Relaxed structures from a DFT study of the Al-rich antiphase boundary on (1 0 0) with displacement vector 1/2[1 -1 1] in CsCl-type NiAl

They can include metastable forms and reference structures, such as a clean host or a free molecule. Learned potentials proposed many of the starting structures, and made any amorphous part.

The faulted cell (Al16Ni14), relaxed in r2SCAN:
{"group": "P-1", "cell": {"a": 2.864, "b": 2.864, "c": 43.751, "alpha": 90.0, "beta": 90.0, "gamma": 90.0}, "sites": [["Al", "2i", 0, 0.9999, 0.4019], ["Al", "2i", 0.0001, 0.0001, 0.5327], ["Al", "2i", 0.0002, 0.9999, 0.3365], ["Al", "2i", 0.0003, 0.9999, 0.2718], ["Al", "2i", 0.4996, 0.4998, 0.7718], ["Al", "2i", 0.4996, 0.4998, 0.8365], ["Al", "2i", 0.4997, 0.4998, 0.9019], ["Al", "2i", 0.4998, 0.4999, 0.9673], ["Ni", "1a", 0, 0, 0], ["Ni", "1h", 0.5, 0.5, 0.5], ["Ni", "2i", 0.0002, 0.0001, 0.0655], ["Ni", "2i", 0.0003, 0.0002, 0.1309], ["Ni", "2i", 0.0004, 0.0003, 0.1974], ["Ni", "2i", 0.4997, 0.5001, 0.6974], ["Ni", "2i", 0.4999, 0.5001, 0.6309], ["Ni", "2i", 0.4999, 0.4999, 0.4345]]}
